Relaxed structures from a DFT study of N on O's site in amorphous In-Ga-Zn oxide (In:Ga:Zn = 1:4:1)

They can include metastable forms and reference structures, such as a clean host or a free molecule. Learned potentials proposed many of the starting structures, and made any amorphous part.

A periodic cell (Ga48In12NO101Zn12, charge -1), relaxed in r2SCAN:
174
Lattice="12.8856 0 0 0 12.8856 0 0 0 12.8856" pbc="T T T"
In 1.775 3.36 0.119
O 9.75 4.42 0.138
In 11.898 8.277 0.054
O 12.186 3.082 0.311
O 7.434 3.33 0.296
Ga 1.957 7.84 0.284
O 4.585 12.22 0.314
O 3.881 4.041 0.394
Ga 6.362 0.195 0.457
Ga 9.102 2.563 0.588
O 5.848 8.458 0.642
O 8.448 0.752 0.785
Ga 1.8 10.788 0.892
O 3.642 6.718 0.996
O 2.884 9.276 1.009
Ga 11.454 11.704 0.987
O 5.436 1.693 1.056
O 12.805 10.425 1.246
O 12.37 0.4 1.255
Ga 10.344 6.022 1.328
O 8.23 9.022 1.317
O 0.617 7.543 1.494
Ga 7.372 7.317 1.58
Zn 6.452 10.072 1.579
O 1.537 4.612 1.819
Ga 4.416 8.191 1.837
O 6.876 11.862 1.789
In 3.791 0.648 1.88
O 10.881 7.997 1.896
O 9.918 11.286 1.867
O 2.126 1.984 1.971
Zn 3.539 5.09 2.041
O 2.125 12.2 1.999
Ga 11.69 3.264 2.125
O 10.074 2.416 2.173
Ga 8.573 12.474 2.21
O 8.754 6.13 2.34
O 11.56 5.075 2.375
Ga 0.823 0.654 2.514
O 5.934 6.882 2.71
Zn 9.715 9.454 2.706
Zn 0.4 5.983 2.795
In 12.679 9.066 2.941
O 5.024 9.583 2.853
O 0.004 2.404 3.309
Ga 1.679 3.403 3.28
O 3.511 4.004 3.703
O 6.223 3.831 3.766
O 8.449 0.257 3.907
O 4.226 1.186 3.869
O 2.998 6.96 3.926
Zn 9.738 1.766 3.962
Ga 9.196 6.693 4.037
O 8.68 8.406 3.986
O 1.5 9.834 4.032
O 11.227 10.086 4
O 0.209 7.443 4.217
O 0.81 0.119 4.328
Ga 4.946 2.768 4.488
O 1.137 4.803 4.459
Ga 6.05 6.712 4.501
Ga 2.019 8.221 4.846
In 4.864 10.06 4.789
O 3.549 11.677 4.849
O 9.271 3.449 4.853
Ga 7.565 3.978 4.892
Ga 1.726 11.492 4.906
O 11.046 0.843 4.977
Ga 3.017 5.388 4.951
O 10.606 6.132 5.023
O 7.73 5.938 5.093
Ga 12.755 1.558 5.321
Ga 4.757 0.132 5.394
O 6.188 8.371 5.436
O 6.112 11.625 5.413
Ga 7.833 12.216 5.375
O 6.103 1.458 5.617
O 4.821 5.899 5.664
Ga 12.078 7.222 5.717
Zn 8.045 8.998 5.707
Ga 10.765 10.378 5.717
O 8.891 10.715 5.673
O 11.893 3.336 5.83
O 1.494 2.52 5.904
Ga 10.459 4.441 5.913
O 3.57 8.901 5.929
O 4.241 3.333 6.234
Ga 0.601 4.25 6.269
O 11.239 8.686 6.491
O 1.177 8.013 6.585
O 7.072 3.878 6.694
O 2.313 5.149 6.72
O 1.321 11.165 6.687
In 10.483 0.471 6.908
O 12.477 5.843 6.851
O 8.361 0.289 6.952
O 3.757 0.657 7.006
Ga 2.919 2.31 7.031
Ga 5.373 4.614 7.038
Ga 8.127 6.02 7.081
O 8.663 7.793 7.128
O 11.202 11.439 7.138
Zn 6.99 1.99 7.207
In 5.119 7.834 7.183
O 12.575 0.96 7.264
O 9.569 4.969 7.468
In 2.353 9.608 7.554
O 6.385 6.207 7.732
Ga 1.83 6.636 7.651
Ga 10.279 8.205 7.975
O 4.05 10.873 8.011
Zn 0.091 11.92 8.021
O 3.397 7.45 8.235
O 10.283 2.084 8.333
O 0.119 3.852 8.26
Ga 12.122 2.301 8.486
O 6.321 9.167 8.473
Ga 3.367 12.509 8.468
Ga 12.103 5.453 8.716
O 5.198 4.221 8.839
Ga 8.073 12.753 8.759
O 2.731 2.392 8.96
O 9.525 9.531 9.021
O 6.381 12.174 9.004
O 11.027 6.952 9.06
O 1.685 12.636 9.148
O 7.41 1.654 9.162
O 0.887 6.29 9.2
Ga 5.436 10.614 9.191
Ga 7.876 8.76 9.42
O 2.185 9.404 9.599
O 8.076 6.989 9.737
O 12.53 10.845 9.76
In 9.243 2.877 9.916
Ga 4.043 3.331 9.915
In 6.307 5.781 9.926
O 9.376 12.364 9.917
Zn 9.618 5.922 9.96
Ga 1.576 1.31 10.117
O 12.598 1.545 10.098
O 4.161 0.037 10.178
O 10.997 4.48 10.204
Zn 3.415 8.046 10.158
Ga 5.931 0.825 10.294
In 10.601 10.739 10.419
O 8.151 4.534 10.5
Ga 1.631 5.591 10.686
Ga 1.046 10.209 10.744
O 3.201 4.642 10.835
N 4.965 7.139 10.817
O 4.779 10.28 10.88
O 5.166 2.391 11.052
O 7.553 9.398 11.158
O 6.975 0.12 11.618
Zn 5.748 8.685 11.625
Ga 3.851 11.704 11.616
O 9.89 1.972 11.737
O 0.558 4.597 11.699
O 2.427 6.923 11.659
Zn 9.009 0.153 11.781
O 1.604 1.578 11.924
Ga 11.576 4.572 12.037
O 0.697 8.898 11.99
O 10.323 9.269 11.951
O 2.051 11.304 11.959
In 12.078 1.245 12.121
O 5.958 4.985 12.063
Ga 4.228 5.902 12.112
O 10.986 12.197 12.119
Ga 7.936 4.933 12.363
Ga 8.66 8.644 12.41
O 11.227 6.351 12.558
Ga 5.544 3.198 12.801
O 8.119 6.799 12.761

A periodic cell (Ga48In12NO101Zn12, charge -1), relaxed in HSE06:
174
Lattice="12.8856 0 0 0 12.8856 0 0 0 12.8856" pbc="T T T"
In 1.779 3.362 0.118
O 9.746 4.421 0.134
In 11.897 8.263 0.057
O 12.174 3.078 0.296
O 7.434 3.336 0.29
Ga 1.955 7.846 0.287
O 4.579 12.23 0.314
O 3.881 4.042 0.376
Ga 6.356 0.194 0.458
Ga 9.098 2.567 0.589
O 5.854 8.463 0.645
O 8.447 0.759 0.791
Ga 1.804 10.795 0.895
O 5.428 1.694 1.037
O 3.652 6.719 0.993
O 2.881 9.277 1.014
Ga 11.464 11.71 0.994
O 12.383 0.403 1.251
Ga 10.348 6.006 1.327
O 8.233 9.015 1.318
O 12.817 10.437 1.263
O 0.621 7.55 1.499
Ga 7.379 7.314 1.581
Zn 6.461 10.066 1.605
O 1.544 4.607 1.809
Ga 4.42 8.198 1.82
O 6.887 11.86 1.774
In 3.791 0.66 1.877
O 10.897 8.004 1.891
O 9.928 11.3 1.876
O 2.132 1.986 1.971
Zn 3.545 5.079 2.028
O 2.135 12.213 1.99
Ga 11.695 3.258 2.113
O 10.076 2.421 2.169
Ga 8.574 12.478 2.208
O 8.768 6.138 2.338
O 11.568 5.065 2.366
Ga 0.831 0.657 2.516
O 5.951 6.883 2.712
Zn 9.73 9.451 2.703
Zn 0.401 5.985 2.796
In 12.686 9.07 2.943
O 5.027 9.566 2.865
O 0.011 2.406 3.297
Ga 1.679 3.409 3.27
O 3.506 4.003 3.703
O 6.224 3.807 3.77
O 8.451 0.246 3.909
O 4.24 1.18 3.861
Zn 9.727 1.772 3.959
Ga 9.192 6.693 4.036
O 2.987 6.965 3.95
O 8.684 8.404 3.984
O 1.493 9.837 4.048
O 11.236 10.077 4.004
O 0.203 7.454 4.224
O 0.808 0.123 4.33
Ga 4.944 2.76 4.496
O 1.138 4.796 4.453
Ga 6.044 6.722 4.503
In 4.852 10.066 4.786
O 9.255 3.453 4.854
Ga 7.554 3.987 4.898
Ga 3.011 5.387 4.947
Ga 2.014 8.227 4.859
Ga 1.722 11.496 4.917
O 3.545 11.678 4.856
O 11.041 0.868 4.989
O 10.601 6.131 5.02
O 7.723 5.942 5.09
Ga 12.752 1.565 5.327
Ga 4.754 0.13 5.394
O 6.179 8.373 5.438
O 6.11 11.622 5.396
Ga 7.831 12.211 5.377
O 6.091 1.449 5.629
O 4.823 5.891 5.653
Ga 12.068 7.219 5.712
Zn 8.041 8.996 5.697
Ga 10.761 10.373 5.714
O 8.891 10.713 5.668
O 11.888 3.351 5.82
O 1.481 2.521 5.923
Ga 10.447 4.442 5.904
O 3.579 8.916 5.94
O 4.236 3.329 6.237
Ga 0.596 4.255 6.263
O 11.236 8.682 6.491
O 1.194 8.023 6.595
O 7.057 3.875 6.691
O 2.305 5.157 6.708
O 1.329 11.165 6.697
O 12.489 5.855 6.848
In 10.484 0.473 6.905
O 8.369 0.273 6.961
O 3.747 0.656 7.008
Ga 2.916 2.309 7.034
Ga 5.367 4.619 7.031
Ga 8.117 6.037 7.075
O 8.665 7.8 7.124
O 11.201 11.449 7.118
Zn 6.998 1.988 7.206
In 5.122 7.844 7.184
O 12.556 0.967 7.272
O 9.551 4.978 7.448
Ga 1.837 6.639 7.648
In 2.359 9.613 7.557
O 6.377 6.214 7.72
Ga 10.28 8.203 7.974
O 4.042 10.879 8.035
Zn 0.089 11.92 8.021
O 0.098 3.85 8.248
O 3.406 7.449 8.226
O 10.272 2.07 8.352
Ga 12.109 2.302 8.495
O 6.32 9.167 8.482
Ga 3.365 12.517 8.477
Ga 12.118 5.456 8.712
O 5.193 4.241 8.834
Ga 8.076 12.751 8.769
O 2.737 2.399 8.963
O 11.025 6.939 9.043
O 9.534 9.51 9.04
O 6.389 12.169 9.016
O 7.414 1.645 9.166
O 0.902 6.275 9.199
Ga 5.438 10.616 9.197
O 1.686 12.657 9.151
Ga 7.877 8.747 9.421
O 2.17 9.394 9.592
O 8.066 6.971 9.71
O 12.525 10.845 9.777
In 9.237 2.862 9.931
Ga 4.046 3.346 9.911
In 6.298 5.787 9.919
Zn 9.611 5.894 9.912
O 9.363 12.333 9.932
Ga 1.572 1.327 10.117
O 12.598 1.56 10.108
Zn 3.41 8.034 10.15
O 4.169 0.029 10.182
O 11.004 4.476 10.203
Ga 5.933 0.82 10.298
In 10.602 10.729 10.432
O 8.156 4.523 10.493
Ga 1.632 5.595 10.697
Ga 1.044 10.197 10.747
O 3.204 4.655 10.827
N 4.967 7.134 10.816
O 4.781 10.279 10.882
O 5.168 2.394 11.035
O 7.563 9.37 11.158
O 6.972 0.126 11.625
Zn 5.75 8.682 11.628
Ga 3.855 11.699 11.62
O 9.882 1.969 11.738
O 0.565 4.599 11.71
O 2.423 6.929 11.666
Zn 9.01 0.15 11.79
O 1.6 1.598 11.919
Ga 11.579 4.572 12.03
O 5.96 4.979 12.045
O 0.685 8.9 12.001
O 10.327 9.262 11.958
O 2.06 11.287 11.958
In 12.08 1.244 12.123
Ga 4.231 5.903 12.106
O 10.996 12.201 12.128
Ga 7.937 4.931 12.351
Ga 8.665 8.637 12.417
O 11.237 6.343 12.571
Ga 5.546 3.197 12.785
O 8.117 6.793 12.764
